Relaxed structures from a DFT study of these cases:
- a 2-atom Ni cluster on bare θ-TaN(0001), ending in Ta
- a single Ni adatom on bare θ-TaN(0001), ending in Ta
- a 3-atom Ni cluster on bare θ-TaN(0001), ending in Ta
- a 4-atom Ni cluster on bare θ-TaN(0001), ending in Ta
- a 5-atom Ni cluster on bare θ-TaN(0001), ending in Ta
- a 6-atom Ni cluster on bare θ-TaN(0001), ending in Ta

They can include metastable forms and reference structures, such as a clean host or a free molecule. Learned potentials proposed many of the starting structures, and made any amorphous part.

A slab (N36Ni4Ta48), relaxed in PBEsol with the first 36 atoms held:
88
Lattice="10.1499 0 0 -5.0749 8.79 0 0 0 27.1" pbc="T T F"
Ta 0 0 2
Ta 5.075 0 2
Ta 2.537 1.465 2
Ta 7.612 1.465 2
Ta 0 2.93 2
Ta 5.075 2.93 2
Ta -2.538 4.395 2
Ta 2.537 4.395 2
Ta 0 5.86 2
Ta 5.075 5.86 2
Ta -2.538 7.325 2
Ta 2.537 7.325 2
N 3.383 0 3.44
N 8.458 0 3.44
N 0.846 1.465 3.44
N 5.921 1.465 3.44
N -1.692 2.93 3.44
N 3.383 2.93 3.44
N 0.846 4.395 3.44
N 5.921 4.395 3.44
N -1.692 5.86 3.44
N 3.383 5.86 3.44
N -4.229 7.325 3.44
N 0.846 7.325 3.44
Ta 0 0 4.88
Ta 5.075 0 4.88
Ta 2.537 1.465 4.88
Ta 7.612 1.465 4.88
Ta 0 2.93 4.88
Ta 5.075 2.93 4.88
Ta -2.538 4.395 4.88
Ta 2.537 4.395 4.88
Ta 0 5.86 4.88
Ta 5.075 5.86 4.88
Ta -2.538 7.325 4.88
Ta 2.537 7.325 4.88
N 3.383 -0.001 6.315
N 8.457 0.003 6.317
N 0.846 1.466 6.314
N 5.921 1.466 6.316
N -1.692 2.93 6.316
N 3.383 2.93 6.316
N 0.846 4.394 6.315
N 5.922 4.393 6.315
N -1.691 5.86 6.316
N 3.381 5.859 6.314
N -4.227 7.327 6.314
N 0.845 7.325 6.314
Ta 5.075 5.86 7.746
Ta 0 0.003 7.755
Ta 5.074 0 7.756
Ta 2.539 1.466 7.756
Ta 7.611 1.467 7.763
Ta 0 2.93 7.756
Ta 5.074 2.928 7.76
Ta -2.536 4.395 7.76
Ta 2.536 4.393 7.759
Ta -0.001 5.859 7.756
Ta -2.535 7.325 7.759
Ta 2.535 7.326 7.755
N 3.392 -0.001 9.166
N 8.448 0.019 9.171
N 0.853 1.476 9.15
N 5.914 1.464 9.164
N -1.686 2.936 9.164
N 3.376 2.918 9.166
N 0.843 4.388 9.166
N 5.927 4.385 9.163
N -1.678 5.861 9.166
N 3.365 5.854 9.153
N -4.214 7.338 9.153
N 0.833 7.325 9.15
Ta 0.017 0.039 10.628
Ta 5.079 0 10.619
Ta 2.543 1.449 10.621
Ta -0.001 2.927 10.618
Ta 5.067 2.914 10.641
Ta -2.52 4.394 10.642
Ta 2.526 4.384 10.645
Ta 0.012 5.848 10.621
Ta 5.076 5.859 10.587
Ta -2.521 7.33 10.646
Ta 2.495 7.33 10.627
Ta 7.6 1.487 10.653
Ni 5.851 4.515 12.415
Ni 3.517 5.97 12.439
Ni 5.759 7.265 12.439
Ni 3.477 8.627 12.433

A slab (N36Ni4Ta48, net moment 0.8 μB), relaxed in PBEsol with the first 36 atoms held:
88
Lattice="10.1499 0 0 -5.0749 8.79 0 0 0 27.1" pbc="T T F"
Ta 0 0 2
Ta 5.075 0 2
Ta 2.537 1.465 2
Ta 7.612 1.465 2
Ta 0 2.93 2
Ta 5.075 2.93 2
Ta -2.538 4.395 2
Ta 2.537 4.395 2
Ta 0 5.86 2
Ta 5.075 5.86 2
Ta -2.538 7.325 2
Ta 2.537 7.325 2
N 3.383 0 3.44
N 8.458 0 3.44
N 0.846 1.465 3.44
N 5.921 1.465 3.44
N -1.692 2.93 3.44
N 3.383 2.93 3.44
N 0.846 4.395 3.44
N 5.921 4.395 3.44
N -1.692 5.86 3.44
N 3.383 5.86 3.44
N -4.229 7.325 3.44
N 0.846 7.325 3.44
Ta 0 0 4.88
Ta 5.075 0 4.88
Ta 2.537 1.465 4.88
Ta 7.612 1.465 4.88
Ta 0 2.93 4.88
Ta 5.075 2.93 4.88
Ta -2.538 4.395 4.88
Ta 2.537 4.395 4.88
Ta 0 5.86 4.88
Ta 5.075 5.86 4.88
Ta -2.538 7.325 4.88
Ta 2.537 7.325 4.88
N 3.383 0 6.314
N 8.46 0 6.316
N 0.846 1.465 6.317
N 5.92 1.467 6.316
N -1.692 2.931 6.314
N 3.383 2.931 6.316
N 0.845 4.395 6.316
N 5.92 4.396 6.317
N -1.692 5.86 6.316
N 3.383 5.86 6.314
N -4.229 7.325 6.317
N 0.844 7.323 6.316
Ta 0.004 0 7.76
Ta 5.075 0 7.753
Ta 2.537 1.465 7.757
Ta 7.612 1.465 7.753
Ta 0 2.931 7.757
Ta 5.073 2.933 7.76
Ta -2.537 4.396 7.757
Ta 2.538 4.394 7.757
Ta -0.002 5.856 7.759
Ta 5.075 5.859 7.757
Ta -2.538 7.325 7.757
Ta 2.537 7.325 7.753
N 3.374 0 9.15
N -1.687 2.938 9.149
N 3.388 5.852 9.149
N 8.473 0 9.162
N 0.856 1.471 9.165
N 5.914 1.478 9.162
N 3.374 2.936 9.165
N 0.846 4.384 9.164
N 5.921 4.407 9.165
N -1.701 5.855 9.164
N -4.22 7.32 9.165
N 0.839 7.313 9.161
Ta 0.009 0 10.636
Ta 5.044 0 10.616
Ta 2.547 1.474 10.621
Ta 7.628 1.493 10.616
Ta 0.003 2.918 10.62
Ta 5.07 2.938 10.636
Ta 2.525 4.399 10.62
Ta 7.601 4.392 10.62
Ta -0.005 5.852 10.636
Ta 5.077 5.873 10.621
Ta -2.528 7.316 10.62
Ta 2.553 7.298 10.616
Ni 8.244 0 12.461
Ni 6.028 1.28 12.461
Ni 0.952 7.51 12.461
Ni 6.766 0 14.237

A slab (N36Ni4Ta48, net moment 7.7 μB), relaxed in r2SCAN+rVV10 with the first 36 atoms held:
88
Lattice="10.1499 0 0 -5.0749 8.79 0 0 0 27.1" pbc="T T F"
Ta 0 0 2
Ta 5.075 0 2
Ta 2.537 1.465 2
Ta 7.612 1.465 2
Ta 0 2.93 2
Ta 5.075 2.93 2
Ta -2.538 4.395 2
Ta 2.537 4.395 2
Ta 0 5.86 2
Ta 5.075 5.86 2
Ta -2.538 7.325 2
Ta 2.537 7.325 2
N 3.383 0 3.44
N 8.458 0 3.44
N 0.846 1.465 3.44
N 5.921 1.465 3.44
N -1.692 2.93 3.44
N 3.383 2.93 3.44
N 0.846 4.395 3.44
N 5.921 4.395 3.44
N -1.692 5.86 3.44
N 3.383 5.86 3.44
N -4.229 7.325 3.44
N 0.846 7.325 3.44
Ta 0 0 4.88
Ta 5.075 0 4.88
Ta 2.537 1.465 4.88
Ta 7.612 1.465 4.88
Ta 0 2.93 4.88
Ta 5.075 2.93 4.88
Ta -2.538 4.395 4.88
Ta 2.537 4.395 4.88
Ta 0 5.86 4.88
Ta 5.075 5.86 4.88
Ta -2.538 7.325 4.88
Ta 2.537 7.325 4.88
N 3.381 0.003 6.322
N 0.846 1.466 6.322
N 5.921 1.465 6.319
N -1.692 2.929 6.322
N 3.382 2.93 6.322
N 0.847 4.393 6.321
N 5.921 4.394 6.32
N -1.694 5.859 6.32
N 3.384 5.86 6.322
N -4.229 7.325 6.319
N 0.848 7.327 6.32
N 3.383 8.789 6.32
Ta 5.074 0.002 7.767
Ta 10.149 0 7.766
Ta 2.536 1.467 7.774
Ta 7.613 1.466 7.766
Ta 0 2.929 7.771
Ta 5.075 2.931 7.766
Ta 2.539 4.395 7.771
Ta 7.612 4.393 7.77
Ta 0 5.86 7.758
Ta 5.074 5.86 7.767
Ta -2.539 7.327 7.767
Ta 2.539 7.324 7.77
N 3.373 0.017 9.19
N 8.464 0 9.182
N 0.838 1.462 9.18
N 5.926 1.476 9.167
N 3.39 2.935 9.18
N 8.451 2.918 9.182
N 0.851 4.386 9.178
N 5.917 4.389 9.182
N -1.707 5.854 9.171
N 3.397 5.86 9.182
N 0.858 7.335 9.171
N 5.908 7.325 9.167
Ta 0.004 0.002 10.645
Ta 7.614 1.448 10.647
Ta 5.071 2.927 10.645
Ta 0.004 5.853 10.617
Ta 5.088 5.85 10.647
Ta 5.094 0.035 10.655
Ta 2.525 1.487 10.679
Ta -0.007 2.915 10.669
Ta 2.554 4.394 10.669
Ta 7.601 4.385 10.67
Ta -2.578 7.326 10.655
Ta 2.552 7.33 10.669
Ni 0.778 4.513 12.452
Ni -1.555 5.965 12.48
Ni 0.686 7.259 12.48
Ni -1.59 8.613 12.465

A slab (N36Ni4Ta48), relaxed in RPBE with the first 36 atoms held:
88
Lattice="10.1499 0 0 -5.0749 8.79 0 0 0 27.1" pbc="T T F"
Ta 0 0 2
Ta 5.075 0 2
Ta 2.537 1.465 2
Ta 7.612 1.465 2
Ta 0 2.93 2
Ta 5.075 2.93 2
Ta -2.538 4.395 2
Ta 2.537 4.395 2
Ta 0 5.86 2
Ta 5.075 5.86 2
Ta -2.538 7.325 2
Ta 2.537 7.325 2
N 3.383 0 3.44
N 8.458 0 3.44
N 0.846 1.465 3.44
N 5.921 1.465 3.44
N -1.692 2.93 3.44
N 3.383 2.93 3.44
N 0.846 4.395 3.44
N 5.921 4.395 3.44
N -1.692 5.86 3.44
N 3.383 5.86 3.44
N -4.229 7.325 3.44
N 0.846 7.325 3.44
Ta 0 0 4.88
Ta 5.075 0 4.88
Ta 2.537 1.465 4.88
Ta 7.612 1.465 4.88
Ta 0 2.93 4.88
Ta 5.075 2.93 4.88
Ta -2.538 4.395 4.88
Ta 2.537 4.395 4.88
Ta 0 5.86 4.88
Ta 5.075 5.86 4.88
Ta -2.538 7.325 4.88
Ta 2.537 7.325 4.88
N 3.382 0.002 6.345
N 0.845 1.466 6.343
N 5.92 1.465 6.342
N -1.692 2.93 6.344
N 3.382 2.931 6.344
N 0.846 4.394 6.344
N 5.921 4.394 6.342
N -1.693 5.86 6.343
N 3.383 5.86 6.344
N -4.229 7.325 6.342
N 0.847 7.326 6.343
N 3.383 8.789 6.342
Ta 0 0 7.809
Ta 5.074 0.001 7.812
Ta 2.536 1.467 7.816
Ta 7.613 1.465 7.809
Ta -0.001 2.929 7.814
Ta 5.075 2.93 7.809
Ta 2.538 4.396 7.814
Ta 7.612 4.393 7.813
Ta 0 5.86 7.807
Ta 5.075 5.86 7.809
Ta -2.538 7.326 7.812
Ta 2.539 7.324 7.813
N 0.838 1.464 9.244
N 5.925 1.473 9.235
N 3.388 2.937 9.244
N 8.45 2.917 9.246
N 5.918 4.387 9.247
N -1.705 5.854 9.243
N 3.399 5.861 9.246
N 0.858 7.334 9.243
N 5.911 7.325 9.235
N 3.391 8.788 9.247
N 3.372 0.019 9.257
N 0.85 4.388 9.251
Ta 0.002 0 10.727
Ta 5.086 0.035 10.746
Ta 7.617 1.448 10.73
Ta 5.074 2.928 10.727
Ta 5.087 5.848 10.73
Ta 0.002 5.857 10.717
Ta -2.574 7.333 10.746
Ta 2.52 1.495 10.76
Ta -0.012 2.912 10.751
Ta 2.559 4.396 10.751
Ta 7.599 4.378 10.753
Ta 2.559 7.328 10.753
Ni 0.8 4.474 12.596
Ni -1.589 5.95 12.629
Ni 0.717 7.281 12.629
Ni -1.619 8.663 12.619

A slab (N36Ni4Ta48, net moment 5.4 μB), relaxed in r2SCAN+rVV10 with the first 36 atoms held:
88
Lattice="10.1499 0 0 -5.0749 8.79 0 0 0 27.1" pbc="T T F"
Ta 0 0 2
Ta 5.075 0 2
Ta 2.537 1.465 2
Ta 7.612 1.465 2
Ta 0 2.93 2
Ta 5.075 2.93 2
Ta -2.538 4.395 2
Ta 2.537 4.395 2
Ta 0 5.86 2
Ta 5.075 5.86 2
Ta -2.538 7.325 2
Ta 2.537 7.325 2
N 3.383 0 3.44
N 8.458 0 3.44
N 0.846 1.465 3.44
N 5.921 1.465 3.44
N -1.692 2.93 3.44
N 3.383 2.93 3.44
N 0.846 4.395 3.44
N 5.921 4.395 3.44
N -1.692 5.86 3.44
N 3.383 5.86 3.44
N -4.229 7.325 3.44
N 0.846 7.325 3.44
Ta 0 0 4.88
Ta 5.075 0 4.88
Ta 2.537 1.465 4.88
Ta 7.612 1.465 4.88
Ta 0 2.93 4.88
Ta 5.075 2.93 4.88
Ta -2.538 4.395 4.88
Ta 2.537 4.395 4.88
Ta 0 5.86 4.88
Ta 5.075 5.86 4.88
Ta -2.538 7.325 4.88
Ta 2.537 7.325 4.88
N 3.383 0 6.32
N 8.46 0 6.322
N 0.847 1.465 6.322
N 5.919 1.467 6.322
N -1.692 2.93 6.32
N 3.382 2.931 6.322
N 0.845 4.394 6.322
N 5.92 4.396 6.322
N -1.692 5.859 6.322
N 3.383 5.86 6.32
N -4.228 7.325 6.322
N 0.844 7.323 6.322
Ta 0.004 0 7.771
Ta 5.076 0 7.765
Ta 2.537 1.465 7.769
Ta 7.612 1.464 7.765
Ta 0 2.93 7.769
Ta 5.073 2.933 7.771
Ta -2.538 4.396 7.769
Ta 2.537 4.395 7.769
Ta -0.002 5.857 7.771
Ta 5.075 5.86 7.769
Ta -2.538 7.325 7.769
Ta 2.537 7.326 7.765
N 3.376 0 9.165
N 8.473 0 9.18
N 0.856 1.472 9.18
N 5.913 1.478 9.18
N -1.688 2.936 9.165
N 3.372 2.935 9.18
N 0.847 4.383 9.18
N 5.921 4.407 9.18
N -1.703 5.855 9.18
N 3.386 5.854 9.165
N -4.219 7.318 9.18
N 0.838 7.312 9.18
Ta 5.039 0 10.644
Ta 7.63 1.496 10.644
Ta 2.555 7.294 10.644
Ta 0.014 0 10.662
Ta 2.551 1.473 10.651
Ta 0 2.914 10.651
Ta 5.068 2.942 10.662
Ta 2.523 4.403 10.651
Ta 7.598 4.387 10.651
Ta -0.007 5.848 10.662
Ta 5.075 5.876 10.651
Ta -2.524 7.317 10.651
Ni 8.286 0 12.485
Ni 6.007 1.316 12.485
Ni 0.932 7.474 12.486
Ni 6.766 0.001 14.25

A slab (N36Ni4Ta48, net moment 1.4 μB), relaxed in RPBE with the first 36 atoms held:
88
Lattice="10.1499 0 0 -5.0749 8.79 0 0 0 27.1" pbc="T T F"
Ta 0 0 2
Ta 5.075 0 2
Ta 2.537 1.465 2
Ta 7.612 1.465 2
Ta 0 2.93 2
Ta 5.075 2.93 2
Ta -2.538 4.395 2
Ta 2.537 4.395 2
Ta 0 5.86 2
Ta 5.075 5.86 2
Ta -2.538 7.325 2
Ta 2.537 7.325 2
N 3.383 0 3.44
N 8.458 0 3.44
N 0.846 1.465 3.44
N 5.921 1.465 3.44
N -1.692 2.93 3.44
N 3.383 2.93 3.44
N 0.846 4.395 3.44
N 5.921 4.395 3.44
N -1.692 5.86 3.44
N 3.383 5.86 3.44
N -4.229 7.325 3.44
N 0.846 7.325 3.44
Ta 0 0 4.88
Ta 5.075 0 4.88
Ta 2.537 1.465 4.88
Ta 7.612 1.465 4.88
Ta 0 2.93 4.88
Ta 5.075 2.93 4.88
Ta -2.538 4.395 4.88
Ta 2.537 4.395 4.88
Ta 0 5.86 4.88
Ta 5.075 5.86 4.88
Ta -2.538 7.325 4.88
Ta 2.537 7.325 4.88
N 3.383 0 6.343
N 8.46 0 6.345
N 0.847 1.465 6.344
N 5.92 1.467 6.345
N -1.692 2.93 6.343
N 3.383 2.931 6.344
N 0.845 4.394 6.344
N 5.92 4.396 6.344
N -1.692 5.859 6.344
N 3.383 5.86 6.343
N -4.229 7.325 6.344
N 0.845 7.323 6.345
Ta 0.003 0 7.814
Ta 5.075 0 7.81
Ta 2.537 1.465 7.812
Ta 7.612 1.464 7.81
Ta 0 2.93 7.812
Ta 5.073 2.933 7.814
Ta -2.538 4.395 7.812
Ta 2.537 4.395 7.812
Ta -0.002 5.857 7.814
Ta 5.075 5.86 7.812
Ta -2.538 7.325 7.812
Ta 2.537 7.326 7.81
N 3.377 0 9.235
N 8.472 0 9.249
N 0.856 1.47 9.247
N 5.914 1.477 9.249
N -1.689 2.935 9.235
N 3.374 2.936 9.247
N 0.845 4.384 9.247
N 5.92 4.406 9.247
N -1.701 5.854 9.247
N 3.386 5.855 9.235
N -4.219 7.32 9.247
N 0.839 7.313 9.249
Ta 0.017 0 10.746
Ta 5.047 0 10.735
Ta 2.548 1.473 10.733
Ta 7.626 1.489 10.735
Ta 0.002 2.917 10.733
Ta 5.066 2.945 10.746
Ta 2.525 4.4 10.733
Ta 7.6 4.39 10.733
Ta -0.009 5.845 10.746
Ta 5.077 5.873 10.733
Ta -2.527 7.317 10.733
Ta 2.551 7.301 10.735
Ni 8.278 0 12.646
Ni 6.01 1.31 12.646
Ni 0.935 7.481 12.646
Ni 6.766 0 14.487

A slab (N36Ni5Ta48), relaxed in PBEsol with the first 36 atoms held:
89
Lattice="10.1499 0 0 -5.0749 8.79 0 0 0 27.1" pbc="T T F"
Ta 0 0 2
Ta 5.075 0 2
Ta 2.537 1.465 2
Ta 7.612 1.465 2
Ta 0 2.93 2
Ta 5.075 2.93 2
Ta -2.538 4.395 2
Ta 2.537 4.395 2
Ta 0 5.86 2
Ta 5.075 5.86 2
Ta -2.538 7.325 2
Ta 2.537 7.325 2
N 3.383 0 3.44
N 8.458 0 3.44
N 0.846 1.465 3.44
N 5.921 1.465 3.44
N -1.692 2.93 3.44
N 3.383 2.93 3.44
N 0.846 4.395 3.44
N 5.921 4.395 3.44
N -1.692 5.86 3.44
N 3.383 5.86 3.44
N -4.229 7.325 3.44
N 0.846 7.325 3.44
Ta 0 0 4.88
Ta 5.075 0 4.88
Ta 2.537 1.465 4.88
Ta 7.612 1.465 4.88
Ta 0 2.93 4.88
Ta 5.075 2.93 4.88
Ta -2.538 4.395 4.88
Ta 2.537 4.395 4.88
Ta 0 5.86 4.88
Ta 5.075 5.86 4.88
Ta -2.538 7.325 4.88
Ta 2.537 7.325 4.88
N 8.455 -0.001 6.315
N 0.844 1.467 6.311
N 5.921 1.465 6.316
N -1.692 2.93 6.314
N 3.384 2.932 6.315
N 0.845 4.395 6.315
N 5.919 4.394 6.315
N -1.692 5.859 6.314
N 3.382 5.859 6.316
N 0.846 7.326 6.315
N 5.92 7.321 6.314
N -1.689 8.788 6.314
Ta 2.539 1.466 7.744
Ta 5.073 8.788 7.744
Ta 5.078 0 7.761
Ta 7.61 1.467 7.759
Ta -0.002 2.932 7.758
Ta 5.076 2.93 7.76
Ta 2.537 4.397 7.759
Ta 7.612 4.394 7.755
Ta 0.001 5.859 7.755
Ta 5.073 5.858 7.762
Ta -2.536 7.322 7.754
Ta 2.537 7.324 7.76
N 0.839 1.474 9.139
N 8.445 0 9.159
N 5.924 1.467 9.166
N -1.693 2.942 9.165
N 3.387 2.939 9.159
N 0.833 4.401 9.166
N 5.921 4.393 9.166
N -1.686 5.847 9.15
N 3.378 5.857 9.167
N 0.845 7.322 9.165
N 5.921 7.302 9.159
N -1.673 8.777 9.158
Ta 2.539 1.464 10.588
Ta 7.609 1.484 10.64
Ta 5.078 2.936 10.642
Ta 2.522 4.406 10.64
Ta 7.6 4.397 10.616
Ta 0.001 5.87 10.616
Ta -2.519 7.291 10.633
Ta 2.53 7.323 10.643
Ta 5.073 8.786 10.588
Ta -0.01 2.945 10.651
Ta 5.068 5.834 10.657
Ta 0.025 8.783 10.655
Ni 8.609 0.043 12.417
Ni 3.21 0.057 12.434
Ni 3.268 2.822 12.417
Ni -4.194 7.504 12.436
Ni 0.93 1.322 12.457

A slab (N36Ni5Ta48), relaxed in PBEsol with the first 36 atoms held:
89
Lattice="10.1499 0 0 -5.0749 8.79 0 0 0 27.1" pbc="T T F"
Ta 0 0 2
Ta 5.075 0 2
Ta 2.537 1.465 2
Ta 7.612 1.465 2
Ta 0 2.93 2
Ta 5.075 2.93 2
Ta -2.538 4.395 2
Ta 2.537 4.395 2
Ta 0 5.86 2
Ta 5.075 5.86 2
Ta -2.538 7.325 2
Ta 2.537 7.325 2
N 3.383 0 3.44
N 8.458 0 3.44
N 0.846 1.465 3.44
N 5.921 1.465 3.44
N -1.692 2.93 3.44
N 3.383 2.93 3.44
N 0.846 4.395 3.44
N 5.921 4.395 3.44
N -1.692 5.86 3.44
N 3.383 5.86 3.44
N -4.229 7.325 3.44
N 0.846 7.325 3.44
Ta 0 0 4.88
Ta 5.075 0 4.88
Ta 2.537 1.465 4.88
Ta 7.612 1.465 4.88
Ta 0 2.93 4.88
Ta 5.075 2.93 4.88
Ta -2.538 4.395 4.88
Ta 2.537 4.395 4.88
Ta 0 5.86 4.88
Ta 5.075 5.86 4.88
Ta -2.538 7.325 4.88
Ta 2.537 7.325 4.88
N 3.383 0 6.316
N 0.848 1.463 6.314
N 5.919 1.464 6.312
N 3.382 2.93 6.316
N 8.456 2.93 6.311
N 0.848 4.396 6.314
N 5.919 4.396 6.312
N -1.692 5.862 6.316
N 3.383 5.86 6.316
N -4.228 7.325 6.315
N 0.847 7.325 6.315
N 3.383 8.788 6.316
Ta -0.001 2.93 7.744
Ta 5.075 0 7.756
Ta 2.54 1.464 7.761
Ta 7.61 1.462 7.752
Ta 5.071 2.93 7.753
Ta 2.54 4.396 7.76
Ta 7.61 4.397 7.752
Ta 0.001 5.862 7.756
Ta 5.075 5.86 7.756
Ta -2.537 7.325 7.763
Ta 2.538 7.325 7.763
Ta -5.074 8.788 7.757
N 8.439 2.93 9.14
N 3.393 0.003 9.171
N 0.859 1.458 9.155
N 5.904 1.462 9.152
N 3.393 2.93 9.164
N 0.859 4.402 9.155
N 5.904 4.398 9.152
N -1.699 5.874 9.17
N 3.393 5.857 9.171
N -4.225 7.316 9.156
N 0.85 7.334 9.156
N 3.376 8.776 9.171
Ta 2.55 1.461 10.647
Ta 7.57 1.468 10.625
Ta 0.003 2.93 10.587
Ta 5.071 2.93 10.614
Ta 2.55 4.399 10.647
Ta 7.57 4.392 10.625
Ta 0.02 5.886 10.633
Ta 5.078 5.864 10.622
Ta -5.055 8.764 10.633
Ta 0.003 8.786 10.622
Ta -2.528 7.335 10.653
Ta 2.547 7.315 10.653
Ni 8.579 0.261 12.439
Ni 0.681 1.569 12.443
Ni 0.68 4.291 12.443
Ni -1.571 5.6 12.439
Ni -1.554 2.93 12.471

A slab (N36Ni5Ta48), relaxed in PBEsol with the first 36 atoms held:
89
Lattice="10.1499 0 0 -5.0749 8.79 0 0 0 27.1" pbc="T T F"
Ta 0 0 2
Ta 5.075 0 2
Ta 2.537 1.465 2
Ta 7.612 1.465 2
Ta 0 2.93 2
Ta 5.075 2.93 2
Ta -2.538 4.395 2
Ta 2.537 4.395 2
Ta 0 5.86 2
Ta 5.075 5.86 2
Ta -2.538 7.325 2
Ta 2.537 7.325 2
N 3.383 0 3.44
N 8.458 0 3.44
N 0.846 1.465 3.44
N 5.921 1.465 3.44
N -1.692 2.93 3.44
N 3.383 2.93 3.44
N 0.846 4.395 3.44
N 5.921 4.395 3.44
N -1.692 5.86 3.44
N 3.383 5.86 3.44
N -4.229 7.325 3.44
N 0.846 7.325 3.44
Ta 0 0 4.88
Ta 5.075 0 4.88
Ta 2.537 1.465 4.88
Ta 7.612 1.465 4.88
Ta 0 2.93 4.88
Ta 5.075 2.93 4.88
Ta -2.538 4.395 4.88
Ta 2.537 4.395 4.88
Ta 0 5.86 4.88
Ta 5.075 5.86 4.88
Ta -2.538 7.325 4.88
Ta 2.537 7.325 4.88
N 0.843 1.464 6.313
N 5.921 1.464 6.316
N 3.386 2.932 6.313
N 8.457 2.93 6.314
N 0.843 4.399 6.316
N 5.922 4.395 6.314
N -1.692 5.862 6.318
N 3.384 5.861 6.314
N -4.228 7.324 6.316
N 0.845 7.326 6.318
N -1.69 8.788 6.316
N 3.383 8.789 6.314
Ta 2.537 1.466 7.745
Ta 7.611 1.463 7.755
Ta -0.003 2.932 7.752
Ta 5.079 2.929 7.756
Ta -2.537 4.396 7.757
Ta 2.537 4.399 7.752
Ta -0.002 5.863 7.766
Ta 5.077 5.86 7.755
Ta -2.537 7.324 7.763
Ta 2.536 7.325 7.757
Ta 0.001 8.789 7.764
Ta 5.074 8.786 7.756
N 0.829 1.459 9.146
N 3.398 2.942 9.146
N 8.445 2.929 9.147
N 3.39 5.871 9.147
N 5.933 1.462 9.164
N 0.836 4.411 9.172
N 5.931 4.395 9.161
N -1.696 5.86 9.171
N 0.848 7.329 9.171
N 5.918 7.312 9.164
N -1.69 8.787 9.167
N 3.378 8.782 9.161
Ta 7.629 1.445 10.617
Ta 2.531 1.476 10.591
Ta -0.037 2.925 10.615
Ta 5.093 2.937 10.634
Ta -2.529 4.392 10.622
Ta 2.56 4.426 10.615
Ta 5.083 5.836 10.618
Ta -2.544 7.324 10.65
Ta 2.536 7.317 10.622
Ta 5.06 8.778 10.634
Ta 5.078 0.004 10.65
Ta -0.012 5.878 10.657
Ni 0.935 1.509 12.441
Ni 3.3 2.876 12.44
Ni 0.989 4.146 12.442
Ni 3.271 0.19 12.465
Ni 2.446 1.624 14.128

A slab (N36Ni5Ta48, net moment 6.6 μB), relaxed in r2SCAN+rVV10 with the first 36 atoms held:
89
Lattice="10.1499 0 0 -5.0749 8.79 0 0 0 27.1" pbc="T T F"
Ta 0 0 2
Ta 5.075 0 2
Ta 2.537 1.465 2
Ta 7.612 1.465 2
Ta 0 2.93 2
Ta 5.075 2.93 2
Ta -2.538 4.395 2
Ta 2.537 4.395 2
Ta 0 5.86 2
Ta 5.075 5.86 2
Ta -2.538 7.325 2
Ta 2.537 7.325 2
N 3.383 0 3.44
N 8.458 0 3.44
N 0.846 1.465 3.44
N 5.921 1.465 3.44
N -1.692 2.93 3.44
N 3.383 2.93 3.44
N 0.846 4.395 3.44
N 5.921 4.395 3.44
N -1.692 5.86 3.44
N 3.383 5.86 3.44
N -4.229 7.325 3.44
N 0.846 7.325 3.44
Ta 0 0 4.88
Ta 5.075 0 4.88
Ta 2.537 1.465 4.88
Ta 7.612 1.465 4.88
Ta 0 2.93 4.88
Ta 5.075 2.93 4.88
Ta -2.538 4.395 4.88
Ta 2.537 4.395 4.88
Ta 0 5.86 4.88
Ta 5.075 5.86 4.88
Ta -2.538 7.325 4.88
Ta 2.537 7.325 4.88
N 3.383 0 6.321
N 0.848 1.463 6.32
N 5.92 1.464 6.318
N 3.382 2.93 6.322
N 8.455 2.93 6.317
N 0.848 4.397 6.32
N 5.92 4.396 6.318
N -1.692 5.862 6.323
N 3.383 5.86 6.322
N -4.228 7.325 6.321
N 0.847 7.325 6.321
N 3.383 8.788 6.323
Ta 5.074 0 7.767
Ta 2.539 1.464 7.772
Ta 7.611 1.463 7.764
Ta -0.001 2.93 7.755
Ta 5.071 2.93 7.764
Ta -2.539 4.397 7.764
Ta 2.539 4.396 7.772
Ta 0.001 5.862 7.769
Ta 5.074 5.86 7.767
Ta -2.537 7.325 7.774
Ta 2.538 7.325 7.774
Ta -5.074 8.788 7.769
N 3.393 0.002 9.188
N 0.858 1.459 9.174
N 5.905 1.462 9.169
N 3.393 2.93 9.183
N 8.44 2.93 9.158
N 0.858 4.401 9.174
N 5.905 4.398 9.169
N -1.699 5.874 9.19
N 3.393 5.858 9.188
N 0.849 7.334 9.173
N 5.924 7.316 9.173
N 3.376 8.776 9.19
Ta 0.003 2.93 10.614
Ta 5.077 2.93 10.642
Ta 2.548 1.457 10.676
Ta 7.569 1.467 10.652
Ta 2.548 4.403 10.676
Ta 7.569 4.393 10.652
Ta 0.023 5.885 10.662
Ta 5.078 5.869 10.651
Ta -2.529 7.339 10.678
Ta 2.546 7.311 10.678
Ta -5.052 8.765 10.662
Ta 0.003 8.781 10.651
Ni 8.608 0.315 12.489
Ni 0.673 1.586 12.492
Ni -1.555 2.93 12.518
Ni 0.673 4.274 12.492
Ni -1.542 5.545 12.49
